Relaxed structures: Fm-3m CaF2(111) on P63mc CdBr2(0001) [4H polytype]

7 cells of CaF2(111) on 7 of CdBr2(0001), with [3-2-1] along [5-4-10]; the film is strained by +4.0% and +4.0% in the plane and −3.6% along its normal. The learned potential PET-MAD placed the film on the substrate, for up to three pairs of terminations. DFT then relaxed up to 6 Å on each side of the interface, with the rest of the substrate held and the rest of the film rigid, and the same atoms of each slab alone.

The interface (56 Br, 42 Ca, 28 Cd and 84 F atoms), relaxed in r2SCAN+rVV10:
210
Lattice="-1.995 10.3662 0 -7.9799 -6.9108 0 0 0 56" pbc="T T F"
Br -7.98 -4.611 7.323
Br -5.985 -1.156 7.323
Br -1.995 -1.156 7.323
Br -7.98 2.3 7.323
Br -3.99 2.3 7.323
Br -5.985 5.755 7.323
Br -1.995 5.755 7.323
Cd -7.979 -2.307 8.884
Cd -3.989 -2.307 8.884
Cd -5.984 1.148 8.884
Cd -1.994 1.148 8.884
Cd -7.979 4.603 8.884
Cd -3.989 4.603 8.884
Cd -1.994 8.059 8.884
Br -5.985 -3.459 10.445
Br -7.98 -0.004 10.445
Br -3.99 -0.004 10.445
Br -5.985 3.451 10.445
Br -1.995 3.451 10.445
Br -3.99 6.907 10.445
Br -1.995 10.362 10.445
Br -7.98 -2.304 13.587
Br -3.99 -2.304 13.587
Br -5.985 1.152 13.587
Br -1.995 1.152 13.587
Br -7.98 4.607 13.587
Br -3.99 4.607 13.587
Br -1.995 8.063 13.587
Cd -7.98 -4.607 15.158
Cd -5.985 -1.152 15.158
Cd -1.995 -1.152 15.158
Cd -7.98 2.304 15.158
Cd -3.99 2.304 15.158
Cd -5.985 5.759 15.158
Cd -1.995 5.759 15.158
Br -5.985 -3.455 16.729
Br -7.98 0 16.729
Br -3.99 0 16.729
Br 0 0 16.729
Br -5.985 3.455 16.729
Br -1.995 3.455 16.729
Br -3.99 6.911 16.729
Br -7.98 -4.607 19.894
Br -5.985 -1.152 19.894
Br -1.995 -1.152 19.894
Br -7.98 2.304 19.894
Br -3.99 2.304 19.894
Br -5.985 5.759 19.894
Br -1.995 5.759 19.894
Cd -7.98 -2.304 21.464
Cd -3.99 -2.304 21.464
Cd -5.985 1.152 21.464
Cd -1.995 1.152 21.464
Cd -7.98 4.607 21.464
Cd -3.99 4.607 21.464
Cd -1.995 8.063 21.464
Br -5.985 -3.455 23.035
Br -7.98 0 23.035
Br -3.99 0 23.035
Br 0 0 23.035
Br -5.985 3.455 23.035
Br -1.995 3.455 23.035
Br -3.99 6.911 23.035
Br -7.975 4.608 26.142
Br -7.984 -2.285 26.187
Br -3.982 -2.28 26.177
Br -5.977 1.135 26.18
Br -2.028 1.157 26.171
Br -3.985 4.609 26.2
Br -2.001 8.047 26.189
Cd -7.985 -4.598 27.682
Cd -2.006 -1.154 27.747
Cd -7.986 2.302 27.702
Cd -5.98 5.759 27.713
Cd -5.986 -1.143 27.758
Cd -3.989 2.303 27.764
Cd -1.998 5.765 27.798
Br -5.949 -3.471 29.265
Br -7.983 0.004 29.329
Br -3.991 0.009 29.338
Br -0.02 0.04 29.25
Br -6.019 3.426 29.281
Br -1.982 3.466 29.319
Br -3.999 6.913 29.331
F -3.158 -1.935 32.131
F -6.277 0.552 32.135
F -2.584 1.996 32.145
F -2.015 5.962 32.106
F -6.904 -3.412 32.193
F -9.395 2.983 32.206
F -5.706 4.531 32.175
Ca -7.724 -1.268 32.848
Ca -4.009 0.207 32.831
Ca -8.293 -5.226 32.868
Ca -4.578 -3.73 32.857
Ca -7.131 2.677 32.86
Ca -3.434 4.165 32.852
Ca -2.867 8.096 32.854
F -5.437 -1.598 33.567
F -1.729 -0.133 33.573
F -8.563 0.841 33.579
F -4.86 2.36 33.57
F -1.187 3.833 33.582
F -7.994 4.823 33.581
F -4.275 6.311 33.583
F -8.289 -5.221 35.135
F -4.574 -3.734 35.131
F -7.713 -1.279 35.13
F -4.011 0.21 35.12
F -7.143 2.672 35.131
F -3.445 4.162 35.135
F -2.863 8.108 35.135
Ca -5.435 -1.598 35.852
Ca -1.732 -0.123 35.854
Ca -8.568 0.865 35.857
Ca -4.861 2.347 35.853
Ca -1.161 3.83 35.858
Ca -7.998 4.817 35.857
Ca -4.293 6.298 35.859
F -6.857 -3.413 36.574
F -3.154 -1.927 36.574
F -6.288 0.536 36.573
F -2.586 2.018 36.574
F -9.422 3.008 36.574
F -5.722 4.488 36.574
F -2.013 5.968 36.575
F -5.434 -1.601 38.157
F -1.729 -0.12 38.157
F -8.569 0.867 38.157
F -4.864 2.348 38.157
F -1.159 3.829 38.157
F -7.999 4.816 38.157
F -4.294 6.297 38.157
Ca -6.859 -3.411 38.873
Ca -3.154 -1.93 38.873
Ca -6.289 0.538 38.873
Ca -2.584 2.019 38.873
Ca -9.424 3.006 38.873
Ca -5.719 4.487 38.873
Ca -2.014 5.968 38.873
F -8.285 -5.222 39.589
F -4.58 -3.741 39.589
F -7.715 -1.273 39.589
F -4.01 0.208 39.589
F -7.145 2.676 39.589
F -3.44 4.157 39.589
F -2.87 8.106 39.589
F -6.859 -3.411 41.176
F -3.154 -1.93 41.176
F -6.289 0.538 41.176
F -2.584 2.019 41.176
F -9.424 3.006 41.176
F -5.719 4.487 41.176
F -2.014 5.968 41.176
Ca -8.284 -5.221 41.892
Ca -4.579 -3.74 41.892
Ca -7.714 -1.272 41.892
Ca -4.009 0.209 41.892
Ca -7.144 2.677 41.892
Ca -3.439 4.158 41.892
Ca -2.869 8.107 41.892
F -5.435 -1.602 42.608
F -1.73 -0.121 42.608
F -8.57 0.866 42.608
F -4.865 2.347 42.608
F -1.16 3.828 42.608
F -8 4.815 42.608
F -4.295 6.296 42.608
F -8.283 -5.223 44.196
F -4.578 -3.743 44.196
F -7.713 -1.274 44.196
F -4.008 0.206 44.196
F -7.143 2.675 44.196
F -3.438 4.156 44.196
F -2.868 8.104 44.196
Ca -5.439 -1.603 44.915
Ca -1.734 -0.122 44.915
Ca -8.573 0.865 44.915
Ca -4.869 2.346 44.915
Ca -1.164 3.827 44.915
Ca -8.004 4.815 44.915
Ca -4.299 6.295 44.915
F -6.859 -3.414 45.64
F -3.154 -1.933 45.64
F -6.289 0.535 45.64
F -2.584 2.016 45.64
F -9.424 3.003 45.64
F -5.719 4.484 45.64
F -2.014 5.965 45.64
F -5.429 -1.605 47.195
F -1.724 -0.124 47.195
F -8.564 0.864 47.195
F -4.859 2.344 47.195
F -1.154 3.825 47.195
F -7.994 4.813 47.195
F -4.289 6.293 47.195
Ca -6.859 -3.417 47.926
Ca -3.154 -1.936 47.926
Ca -6.289 0.532 47.926
Ca -2.584 2.013 47.926
Ca -9.424 3 47.926
Ca -5.719 4.481 47.926
Ca -2.014 5.962 47.926
F -8.28 -5.224 48.665
F -4.575 -3.744 48.665
F -7.71 -1.275 48.665
F -4.005 0.205 48.665
F -7.14 2.674 48.665
F -3.435 4.154 48.665
F -2.865 8.104 48.665

The strained slab of Fm-3m CaF2(111) alone (42 Ca and 84 F atoms), relaxed in r2SCAN+rVV10:
126
Lattice="-1.995 10.3662 0 -7.9799 -6.9108 0 0 0 30.24" pbc="T T F"
F -6.859 -3.406 6.867
F -3.152 -1.93 6.868
F -6.287 0.539 6.868
F -2.583 2.02 6.867
F -9.423 3.007 6.87
F -5.719 4.485 6.868
F -2.015 5.969 6.871
Ca -8.285 -5.219 7.586
Ca -4.579 -3.739 7.586
Ca -7.713 -1.272 7.585
Ca -4.008 0.21 7.586
Ca -7.144 2.677 7.585
Ca -3.44 4.158 7.585
Ca -2.87 8.108 7.585
F -5.432 -1.602 8.312
F -1.728 -0.117 8.312
F -8.569 0.867 8.312
F -4.863 2.347 8.312
F -1.16 3.83 8.312
F -7.999 4.819 8.311
F -4.295 6.296 8.313
F -8.284 -5.221 9.866
F -4.58 -3.74 9.867
F -7.714 -1.272 9.865
F -4.009 0.209 9.866
F -7.144 2.679 9.864
F -3.439 4.159 9.866
F -2.869 8.107 9.864
Ca -5.435 -1.601 10.593
Ca -1.73 -0.12 10.593
Ca -8.57 0.868 10.593
Ca -4.865 2.349 10.593
Ca -1.16 3.829 10.593
Ca -8 4.817 10.593
Ca -4.295 6.298 10.593
F -6.86 -3.411 11.311
F -3.154 -1.93 11.311
F -6.29 0.539 11.31
F -2.585 2.019 11.31
F -9.424 3.006 11.31
F -5.72 4.487 11.311
F -2.015 5.969 11.31
F -5.436 -1.601 12.896
F -1.731 -0.12 12.896
F -8.57 0.868 12.896
F -4.866 2.348 12.896
F -1.161 3.829 12.896
F -8.001 4.817 12.896
F -4.296 6.297 12.896
Ca -6.861 -3.411 13.612
Ca -3.156 -1.93 13.612
Ca -6.291 0.539 13.612
Ca -2.586 2.019 13.612
Ca -9.426 3.007 13.612
Ca -5.721 4.487 13.612
Ca -2.016 5.968 13.612
F -8.287 -5.222 14.328
F -4.582 -3.741 14.328
F -7.716 -1.273 14.328
F -4.011 0.208 14.328
F -7.146 2.676 14.328
F -3.442 4.157 14.328
F -2.872 8.106 14.328
F -6.861 -3.411 15.914
F -3.156 -1.93 15.914
F -6.29 0.538 15.914
F -2.586 2.019 15.914
F -9.425 3.007 15.914
F -5.721 4.488 15.914
F -2.016 5.968 15.914
Ca -8.286 -5.221 16.631
Ca -4.581 -3.74 16.631
Ca -7.716 -1.271 16.631
Ca -4.011 0.209 16.631
Ca -7.146 2.678 16.631
Ca -3.441 4.158 16.631
Ca -2.871 8.107 16.631
F -5.436 -1.602 17.347
F -1.732 -0.121 17.347
F -8.572 0.866 17.347
F -4.867 2.347 17.347
F -1.162 3.828 17.347
F -8.002 4.816 17.347
F -4.296 6.296 17.347
F -8.285 -5.223 18.935
F -4.58 -3.742 18.935
F -7.715 -1.274 18.935
F -4.01 0.207 18.935
F -7.145 2.675 18.935
F -3.44 4.156 18.935
F -2.87 8.105 18.935
Ca -5.44 -1.602 19.654
Ca -1.735 -0.122 19.654
Ca -8.575 0.866 19.654
Ca -4.87 2.347 19.654
Ca -1.165 3.828 19.654
Ca -8.005 4.815 19.654
Ca -4.3 6.296 19.654
F -6.86 -3.414 20.379
F -3.155 -1.933 20.379
F -6.29 0.535 20.379
F -2.585 2.016 20.379
F -9.425 3.003 20.379
F -5.72 4.484 20.379
F -2.015 5.965 20.379
F -5.431 -1.604 21.934
F -1.726 -0.123 21.934
F -8.566 0.864 21.934
F -4.861 2.345 21.934
F -1.156 3.826 21.934
F -7.996 4.813 21.934
F -4.291 6.294 21.934
Ca -6.86 -3.417 22.665
Ca -3.155 -1.936 22.665
Ca -6.29 0.532 22.665
Ca -2.585 2.013 22.665
Ca -9.425 3 22.665
Ca -5.72 4.481 22.665
Ca -2.015 5.962 22.665
F -8.282 -5.224 23.404
F -4.577 -3.743 23.404
F -7.712 -1.275 23.404
F -4.007 0.206 23.404
F -7.142 2.674 23.404
F -3.437 4.155 23.404
F -2.867 8.104 23.404
